Relaxed point defects in AsZr3N3 (P-31m)

Each is one defect in a periodic cell, named by the atoms that it adds and removes. Nearby atoms may have rearranged, and its site needn't be the most stable one. Unless it was free, the lattice is the bulk crystal's, which may come from another functional.

One interstitial He atom (As8HeN24Zr24), relaxed in r2SCAN with the lattice free:
57
Lattice="-6.2556 0.0045 -6.7437 3.1317 -5.4152 -6.7437 -3.1369 -5.4333 13.4996" pbc="T T T"
N -1.109 -5.371 -9.256
N -4.16 -3.609 -9.256
Zr 0.936 -5.376 -8.823
Zr -5.187 -1.841 -8.824
He -3.148 -5.379 -6.774
Zr -4.244 -7.278 -4.708
Zr -0.977 -5.381 -4.712
Zr -4.235 -3.501 -4.711
N -5.264 -9.045 -4.287
N -2.135 -7.149 -4.294
N -5.187 -5.387 -4.294
N 1.064 -5.382 -4.296
N -2.128 -3.613 -4.297
N -5.255 -1.734 -4.295
N -4.181 -7.17 -2.507
N -1.103 -5.381 -2.511
N -4.172 -3.61 -2.51
N -1.045 -1.737 -2.514
Zr -5.2 -8.933 -2.067
Zr -2.067 -7.265 -2.068
Zr -5.321 -5.386 -2.068
Zr 0.938 -5.381 -2.095
Zr -2.06 -3.496 -2.063
Zr -5.192 -1.843 -2.095
As -3.148 -9.001 -0.025
As -6.284 -7.19 -0.025
As -0.036 -7.191 -0.028
As -6.272 -3.589 -0.028
As -0.01 -3.584 -0.031
As -3.16 -1.765 -0.031
Zr -1.114 -8.932 2.023
Zr -4.233 -7.259 2.016
Zr -7.242 -5.394 2.023
Zr -0.976 -5.387 2.017
Zr -4.24 -3.502 2.017
Zr -1.111 -1.852 2.001
N -5.251 -9.022 2.457
N -2.123 -7.159 2.455
N -5.201 -5.381 2.455
N -2.127 -3.611 2.452
N -1.054 -9.038 4.238
N -4.168 -7.147 4.237
N -7.363 -5.395 4.238
N -1.098 -5.382 4.231
N -4.175 -3.605 4.231
N -1.043 -1.735 4.234
Zr -5.188 -8.914 4.657
Zr -2.063 -7.264 4.67
Zr -5.322 -5.382 4.67
Zr -2.063 -3.5 4.67
As -3.141 -9.006 6.722
As -6.291 -7.187 6.722
Zr -1.11 -8.931 8.762
Zr -4.245 -7.28 8.767
Zr -7.243 -5.39 8.762
N -2.133 -7.176 9.206
N -5.211 -5.399 9.207
